Relaxed surfaces of AuCa7Ag24F48 (Cmm2)

Miller indices refer to the conventional cell with roughly a = 14.7 Å, b = 14.9 Å, c = 11.7 Å. A slab's termination, or an adsorbate's site, needn't be the most stable one. Unless it was free, the lattice is the bulk crystal's, which may come from another functional.

A (001) slab (24 Ag, 1 Au, 7 Ca and 48 F atoms, net moment 5.3 μB), relaxed in r2SCAN with the first 37 atoms held:
80
Lattice="10.4893 0 0 -0.1876 10.4876 0 0 0 28.0401" pbc="T T F"
Ca 5.151 5.244 11.732
Ag 5.245 0 11.877
Ca 7.806 2.636 11.852
Ag -0.094 5.244 11.877
Ca 2.496 7.852 11.852
Ag 2.644 2.692 11.963
Ag 7.657 7.795 11.963
F 6.479 3.939 13.081
F 3.822 6.549 13.081
F 6.273 1.209 13.217
F 9.205 4.194 13.217
F 1.097 6.293 13.217
F 4.029 9.279 13.217
F 3.803 3.871 13.275
F 6.499 6.616 13.275
F 8.997 1.466 13.436
F 1.305 9.021 13.436
F 1.699 1.729 13.542
F 8.603 8.758 13.542
Ag 7.892 0.021 14.719
Ag 10.422 2.597 14.719
Ag -0.12 7.891 14.719
Ag 2.41 10.467 14.719
Ag 5.359 2.783 14.781
Ag 7.615 5.08 14.781
Ag 2.686 5.408 14.781
Ag 4.943 7.705 14.781
F 3.903 1.316 16.014
F 1.246 3.925 16.014
F 9.056 6.562 16.014
F 6.399 9.172 16.014
F 6.737 1.468 16.252
F 8.954 3.726 16.252
F 4.05 4.124 16.318
F 6.251 6.364 16.318
F 1.348 6.762 16.252
F 3.565 9.019 16.252
F 3.765 3.833 7.854
F 6.537 6.655 7.854
Ag 5.092 2.624 9.011
Ag 2.532 5.138 9.011
Ag 7.769 5.35 9.011
Ag 5.21 7.864 9.011
F 6.504 3.915 10.41
F 3.798 6.573 10.41
F 6.118 1.283 10.468
F 9.114 1.351 10.528
F 9.129 4.348 10.468
F 1.173 6.14 10.468
F 1.188 9.137 10.528
F 4.184 9.205 10.468
Au 0 0 10.618
F 1.376 1.401 10.62
F 3.719 3.786 10.595
F 6.583 6.701 10.595
F 8.926 9.087 10.62
F 1.082 1.101 16.571
F 9.22 9.386 16.571
Ca 2.564 2.611 17.273
Ca 7.737 7.877 17.273
Ca 5.245 0 17.566
Ca -0.094 5.244 17.566
Ag 7.81 2.632 17.689
Ag 2.492 7.856 17.689
Ag 5.151 5.244 17.841
Ag 0 0 18.168
F 3.714 1.321 18.666
F 1.255 3.737 18.666
F 9.047 6.751 18.666
F 6.588 9.166 18.666
F 6.591 1.443 19.003
F 8.977 3.872 19.003
F 1.325 6.615 19.003
F 3.711 9.044 19.003
Ag 8.154 0.226 19.833
Ag 10.222 2.331 19.833
Ag 0.08 8.157 19.833
Ag 2.148 10.262 19.833
F 0.991 1.009 20.845
F 9.31 9.478 20.845
